Relaxed surfaces of CuIn3Sb2Te2 (P-4m2)

Miller indices refer to the conventional cell with roughly a = 4.5 Å, c = 12.6 Å. A slab's termination, or an adsorbate's site, needn't be the most stable one. Unless it was free, the lattice is the bulk crystal's, which may come from another functional.

A (100) slab (3 Cu, 9 In, 6 Sb and 6 Te atoms), relaxed in PBEsol with the first 8 atoms held:
24
Lattice="4.5108 0 0 0 12.6163 0 0 0 25.6169" pbc="T T F"
Te 0 1.26 11.681
In 2.255 2.983 11.681
Sb 0 7.975 11.681
In 2.255 9.634 11.681
Cu 0 0 13.936
Sb 2.255 4.641 13.936
In 0 6.308 13.936
Te 2.255 11.357 13.936
Sb 0 7.838 6.792
Te 0 1.103 7.032
In 2.255 9.171 7.742
In 2.255 2.569 7.758
In 0 6.471 9.276
Cu 0 0.059 9.399
Te 2.255 11.379 9.448
Sb 2.255 4.75 9.453
Te 0 1.374 16.084
Sb 0 7.997 16.177
In 2.255 3.095 16.332
In 2.255 9.675 16.256
Cu 0 12.136 17.785
In 0 5.834 17.948
Te 2.255 11.273 18.482
Sb 2.255 4.443 18.82

A (113) slab (5 Cu, 15 In, 10 Sb and 10 Te atoms), relaxed in PBEsol with the first 15 atoms held:
40
Lattice="6.3792 0 0 3.1896 15.8346 0 0 0 26.7782" pbc="T T F"
Cu 3.19 8.125 11.245
Te 4.784 6.157 11.755
In 3.19 3.821 11.984
Sb 4.784 1.536 12.253
In 6.379 15.078 12.516
Sb 7.974 12.786 12.779
In 6.379 10.501 13.048
Te 7.974 8.165 13.277
Cu 6.379 6.197 13.787
Te 1.595 4.23 14.296
In 6.379 1.893 14.526
Sb 4.784 15.443 14.794
In 3.19 13.151 15.057
Sb 4.784 10.859 15.321
In 3.19 8.574 15.589
Sb 4.966 1.168 7.343
Sb 3.922 6.304 7.408
In 3.496 3.54 7.997
Te 8.105 12.151 8.162
In 6.894 14.73 8.45
Te 1.883 7.787 9.077
Cu 6.985 10.137 9.193
In 6.092 5.888 9.273
Sb 1.369 3.6 9.774
In 6.269 1.225 9.876
Sb 4.75 14.784 10.218
In 3.282 12.383 10.523
Te 4.898 9.999 10.652
Te 4.733 6.206 15.778
Cu 3.1 4.288 16.397
Te 4.772 2.338 16.775
In 6.573 15.733 17.004
In 6.565 11.141 17.481
Sb 8.194 13.451 17.489
In 6.89 6.555 17.553
Cu 0.518 2.147 18.113
Sb 1.847 8.932 18.126
Te 1.73 4.3 18.536
In 4.542 13.203 18.603
Te 1.698 0.202 19.208

A (201) slab (5 Cu, 15 In, 10 Sb and 10 Te atoms), relaxed in PBEsol with the first 15 atoms held:
40
Lattice="4.5108 0 0 0 25.6327 0 0 0 25.2193" pbc="T T F"
Sb 0 19.873 10.572
In 2.255 21.506 10.864
Te 2.255 10.386 11.167
Cu 0 11.626 11.389
Te 0 0.049 11.61
In 2.255 1.745 11.914
Sb 2.255 16.194 12.205
In 0 17.835 12.499
Sb 0 6.66 12.792
In 2.255 8.293 13.084
Te 2.255 22.805 13.387
Cu 0 24.045 13.609
Te 0 12.469 13.831
In 2.255 14.165 14.134
Sb 2.255 2.981 14.426
Te 0 0.602 7.208
Sb 2.255 16.751 7.437
In 2.255 2.04 7.936
Sb 0 7.349 7.944
In 0 17.977 8.506
Te 2.255 23.435 8.896
In 2.255 8.505 9.114
Cu 0 24.619 9.246
Te 0 13.234 9.411
In 2.255 14.952 9.645
Sb 2.255 3.865 10.023
In 0 5.571 10.138
In 0 4.645 14.837
Sb 0 19.059 15.023
Cu 0 10.458 15.269
In 2.255 20.696 15.333
In 2.255 0.482 15.607
Te 2.255 9.485 15.705
Te 0 24.626 16.21
In 0 16.571 16.303
In 2.255 6.958 16.907
Sb 2.255 15.028 16.854
Cu 0 22.486 17.525
Sb 0 5.48 17.556
Te 2.255 21.587 17.974

A (216) slab (8 Cu, 24 In, 16 Sb and 16 Te atoms), relaxed in PBEsol with the first 26 atoms held:
64
Lattice="10.0864 0 0 -4.0346 17.4834 0 0 0 25.2323" pbc="T T F"
Sb 1.009 11.728 10.363
In 5.043 1.339 10.546
Te 2.017 7.193 10.521
Cu 4.035 5.586 10.665
In 2.017 14.328 10.665
In 3.026 9.833 10.784
Te -1.009 4.677 11.537
Sb 0 0.142 11.694
Sb -3.026 13.125 11.819
In 1.009 2.736 12.002
Te 8.069 8.59 11.977
Cu 0 6.983 12.121
In -2.017 15.724 12.121
In -1.009 11.23 12.239
Te 5.043 6.074 12.993
Sb 6.052 1.539 13.15
Sb 3.026 14.521 13.275
Te 4.035 9.987 13.432
In 7.06 4.132 13.458
Cu 6.052 8.379 13.576
In 4.035 17.121 13.576
In 5.043 12.626 13.695
Te 1.009 7.47 14.448
Sb 2.017 2.935 14.606
Sb -1.009 15.918 14.731
Te 0 11.383 14.888
Sb -2.424 13.221 7.054
Sb -1.356 8.834 7.155
Te 0.802 0.433 7.349
Te -0.183 4.356 7.52
In -1.785 15.668 8.15
In -0.728 11.335 8.206
Cu 1.363 2.614 8.428
In 0.237 6.93 8.367
Sb 3.769 14.675 8.519
Sb 4.776 10.247 8.645
Te 7.027 1.912 8.701
Te 6.032 5.836 9.132
Cu 8.016 4.25 9.233
In 5.799 12.823 9.239
In 4.762 17.217 9.172
In 6.888 8.517 9.332
Te 3.04 3.297 10.14
Sb -0.014 16.219 10.254
In 3.027 5.586 14.986
In 4.063 1.063 15.133
Cu 2.061 9.708 15.104
In 1.008 13.989 15.145
Cu -2.317 11.073 15.804
In -0.41 2.637 15.922
Te 7.175 8.651 15.895
Sb 8.084 4.894 16.058
In -3.337 15.339 16.074
Sb 4.926 17.43 16.326
Te 5.977 12.695 16.444
In 4.702 8.236 17.069
In 5.734 3.912 17.221
In -0.248 7.403 17.195
Cu 3.61 12.451 17.22
Te 2.766 10.129 17.533
In 2.429 16.905 17.457
Sb 3.659 5.737 17.744
Te 1.906 14.184 17.825
Sb 4.602 1.418 17.911

A (312) slab (8 Cu, 24 In, 16 Sb and 16 Te atoms), relaxed in PBEsol with the first 24 atoms held:
64
Lattice="14.1374 0 0 -5.7569 13.051 0 0 0 25.2304" pbc="T T F"
Cu 9.82 5.891 10.686
In -0.127 12.416 10.686
Sb -0.896 9.739 11.014
Te 9.415 3.374 11.104
In 1.222 0.539 11.344
In 5.719 7.2 11.42
Sb 4.958 4.526 11.749
Te 8.785 10.891 11.66
Cu 11.259 1.848 12.077
In 1.312 8.374 12.077
Sb 0.544 5.696 12.405
Te 5.097 12.382 12.495
In -3.095 9.548 12.735
In 7.158 3.157 12.811
Sb 6.398 0.483 13.141
Te 10.224 6.849 13.051
In 2.751 4.332 13.469
Cu 6.941 10.857 13.469
Sb 1.983 1.654 13.797
Te 6.537 8.34 13.887
In -1.656 5.506 14.127
In 2.84 12.166 14.202
Te 11.663 2.806 14.442
Sb 2.08 9.492 14.532
Sb 6.279 3.339 7.233
Te -4.058 9.799 7.361
In -4.569 12.698 7.639
Sb 1.944 4.51 7.811
In 6.197 5.935 8.167
Te 6.305 11.074 8.166
In 3.496 6.682 8.493
Sb 1.908 12.403 8.713
Cu 13.006 0.179 8.775
Te -2.472 5.768 8.894
In -2.281 8.513 8.937
In 7.891 2.086 9.081
In 4.136 3.253 9.204
Cu 8.35 9.982 9.268
Sb 3.374 0.558 9.5
In 0.008 4.701 9.812
Te 7.987 7.416 9.763
In 4.21 11.449 9.972
Te 13.143 2.022 10.39
Sb 3.519 8.693 10.412
Cu 8.38 6.886 14.931
In 4.207 0.442 14.981
Sb -2.172 10.656 15.216
Te 7.946 4.188 15.39
In 4.344 8.23 15.557
In -0.059 1.761 15.675
Cu 9.575 2.24 15.726
Te 7.414 12.089 15.672
Sb 3.541 5.58 15.909
In -0.237 8.684 15.88
In 9.414 10.281 16.216
In 5.384 3.567 16.466
Te 3.451 13.034 16.775
Sb -1.239 6.313 16.876
Cu 5.353 11.38 16.882
In 1.141 4.846 17.083
Te 8.301 8.007 17.29
Sb 4.098 1.409 17.683
Te 5.657 9.129 17.872
Sb 1.378 2.268 18.121

A (215) slab (7 Cu, 21 In, 14 Sb and 14 Te atoms), relaxed in PBEsol with the first 21 atoms held:
56
Lattice="10.0864 0 0 0 16.1526 0 0 0 25.1175" pbc="T T F"
Sb 2.017 2.044 10.603
In 5.043 11.777 10.569
In 4.035 0.112 10.856
Te 1.009 6.574 10.855
In 3.026 4.599 11.143
Cu 2.017 8.818 11.644
Te 0 10.431 11.645
Sb 9.078 14.962 11.897
In 1.009 13.037 12.145
Sb 8.069 3.303 12.178
In 0 1.371 12.432
Te 7.06 7.834 12.43
In 9.078 5.858 12.718
Cu 8.069 10.077 13.219
Te 6.052 11.691 13.221
Sb 5.043 0.069 13.473
In 7.06 14.296 13.72
Sb 4.035 4.563 13.754
In 6.052 2.631 14.007
Te 3.026 9.094 14.006
In 5.043 7.118 14.294
Sb 0.738 11.021 7.029
Sb 9.613 15.568 7.112
Te 8.863 4.001 7.864
In 1.158 13.575 8.106
Te 7.93 7.99 8.315
In 0.234 1.712 8.471
Sb 6.717 12.462 8.451
Sb 5.774 0.633 8.725
In 8.71 10.598 8.973
Cu 9.383 6.125 9.078
In 2.065 10.153 9.23
Te 4.994 5.227 9.271
In 7.819 14.924 9.309
In 6.806 3.071 9.62
Cu 6.296 7.245 10.065
Te 4.318 9.018 10.319
Sb 2.952 13.684 10.273
Te 2.139 12.926 14.781
Cu 4.138 11.223 14.892
In 1.604 4.022 15.048
Sb 1.027 1.287 15.113
Sb 10.026 6.199 15.415
In 3.162 15.514 15.414
Te 9.262 10.118 15.506
Cu 9.903 12.524 15.614
In 8.589 0.865 16.222
Te 8.191 14.194 16.343
In 7.601 5.116 16.417
In 6.767 9.591 16.612
In 1.689 8.541 16.65
Sb 6.448 2.484 16.872
Sb 5.637 7.074 17.056
Cu 5.801 13.886 17.1
Te 4.957 11.54 17.288
Te 4.559 15.904 17.746

A (112) slab (4 Cu, 12 In, 8 Sb and 8 Te atoms), relaxed in PBEsol with the first 14 atoms held:
32
Lattice="6.3792 0 0 0 14.1374 0 0 0 27.2263" pbc="T T F"
In 0 2.751 11.517
Cu 3.19 9.82 11.517
Sb 1.595 0.544 12.188
Te 4.784 7.976 12.372
In 0 12.481 12.863
In 3.19 5.719 13.018
Te 1.595 10.224 13.509
Sb 4.784 3.519 13.692
In 3.19 1.312 14.363
Cu 0 8.38 14.363
Sb 4.784 13.242 15.034
Te 1.595 6.537 15.218
In 3.19 11.042 15.709
In 0 4.28 15.864
Te 2.171 12.791 7.833
In 0.115 0.008 8.965
Sb 4.818 2.174 9.171
Te 1.754 9.281 9.449
Cu 0.574 11.512 9.388
In 3.389 14.084 10.126
Sb 1.889 4.738 10.661
In 0.531 7.167 10.728
Te 4.812 11.664 10.69
Te 5.003 9.026 16.445
Sb 1.539 1.975 16.557
Cu 3.696 6.883 16.568
In 0.071 13.768 17.259
Sb 1.275 11.244 17.888
Te 4.82 5.171 18.036
In 3.773 2.591 18.112
In 3.15 13.015 18.76
Sb 5.084 0.627 19.618

A (113) slab (10 Cu, 30 In, 20 Sb and 20 Te atoms), relaxed in PBEsol:
80
Lattice="6.3792 0 0 0 31.6691 0 0 0 27.0467" pbc="T T F"
Te 1.739 29.494 7.538
Sb 4.91 9.32 7.716
Te 4.61 13.991 7.764
Sb 1.726 25.061 7.82
Sb 5.022 4.761 8.178
Sb 1.806 20.506 8.287
In 3.58 11.644 8.5
Cu 0.005 30.834 8.525
In 0.348 27.339 8.583
In 3.595 7.122 8.801
In 0.396 22.837 8.887
Te 1.612 15.855 9.181
In 3.608 2.746 9.425
In 0.447 18.376 9.483
Te 4.413 0.022 9.629
Cu 6.283 13.991 9.661
Cu 2.854 29.572 9.826
In 6.237 9.615 10.196
Te 1.419 11.967 10.261
In 3.029 25.383 10.317
Te 4.637 27.76 10.385
Sb 1.496 7.335 10.62
In 6.257 5.036 10.733
Sb 4.683 23.137 10.685
In 3.032 20.851 10.828
Sb 1.477 2.748 11.227
Sb 4.67 18.588 11.237
In 3.125 16.235 11.52
In 6.355 0.389 11.697
Te 4.749 13.94 11.762
Te 1.452 29.681 11.946
Cu 3.1 12.006 12.211
Cu 6.258 27.691 12.41
Te 4.708 10.021 12.589
Te 1.559 25.773 12.739
In 3.142 7.695 12.879
In 6.284 23.465 12.974
Sb 4.727 5.365 13.092
Sb 1.551 21.203 13.216
In 3.102 3.099 13.523
In 6.279 18.933 13.523
Sb 1.551 16.663 13.83
Sb 4.727 0.832 13.955
In 6.284 14.401 14.073
In 3.142 30.171 14.168
Te 1.559 12.093 14.308
Te 4.708 27.845 14.457
Cu 6.258 10.175 14.636
Cu 3.1 25.86 14.835
Te 1.452 8.185 15.101
In 6.355 5.808 15.35
Te 4.749 23.926 15.285
In 3.125 21.631 15.527
Sb 1.477 3.449 15.819
Sb 4.67 19.278 15.81
In 3.032 17.016 16.219
In 6.257 1.161 16.314
Sb 4.683 14.73 16.362
Sb 1.496 30.531 16.427
Te 4.637 10.106 16.662
In 3.029 12.483 16.73
Te 1.419 25.899 16.786
In 6.237 28.252 16.851
Cu 2.854 8.295 17.221
Te 4.413 6.176 17.417
Cu 6.283 23.875 17.386
In 3.608 3.451 17.622
In 0.447 19.49 17.564
Te 1.612 22.012 17.866
In 0.396 15.029 18.16
In 3.595 30.744 18.246
Cu 0.005 7.033 18.522
In 0.348 10.527 18.464
In 3.58 26.222 18.547
Sb 1.806 17.36 18.759
Sb 5.022 1.436 18.869
Sb 1.726 12.805 19.226
Te 4.61 23.875 19.282
Sb 4.91 28.546 19.331
Te 1.739 8.372 19.508

A (113) slab (5 Cu, 15 In, 10 Sb and 10 Te atoms), relaxed in PBEsol with the first 13 atoms held:
40
Lattice="6.3792 0 0 3.1896 15.8346 0 0 0 26.5372" pbc="T T F"
Sb 1.595 2.734 11.245
In 6.379 0.449 11.514
Te 4.784 13.947 11.743
Cu 3.19 11.98 12.253
Te 4.784 10.012 12.762
In 3.19 7.676 12.992
Sb 4.784 5.391 13.26
In 3.19 3.099 13.523
Sb 4.784 0.807 13.787
In 6.379 14.356 14.055
Te 7.974 12.02 14.285
Cu 6.379 10.052 14.794
Te 7.974 8.085 15.303
Te 5.012 13.66 7.363
Sb 5.048 9.248 7.815
Sb 5.173 4.817 8.293
Cu 3.294 15.052 8.301
In 3.637 11.538 8.483
In 3.648 7.098 8.897
Te 4.51 0.075 9.395
In 3.665 2.801 9.388
Cu 6.181 13.78 9.625
Te 7.913 11.955 10.262
In 6.275 9.594 10.353
Sb 1.568 7.336 10.709
In 6.328 5.03 10.912
In 6.388 5.774 15.569
Sb 1.543 3.413 15.784
In 6.284 1.148 16.18
Sb 4.728 14.69 16.295
Te 4.666 10.076 16.733
In 3.088 12.424 16.708
Cu 3.175 8.045 17.374
In 3.701 3.633 17.558
Te 4.854 6.164 17.886
In 6.834 14.95 18.103
In 6.837 10.428 18.478
Sb 5.041 1.466 18.708
Te 7.807 8.042 19.204
Sb 8.167 12.758 19.195
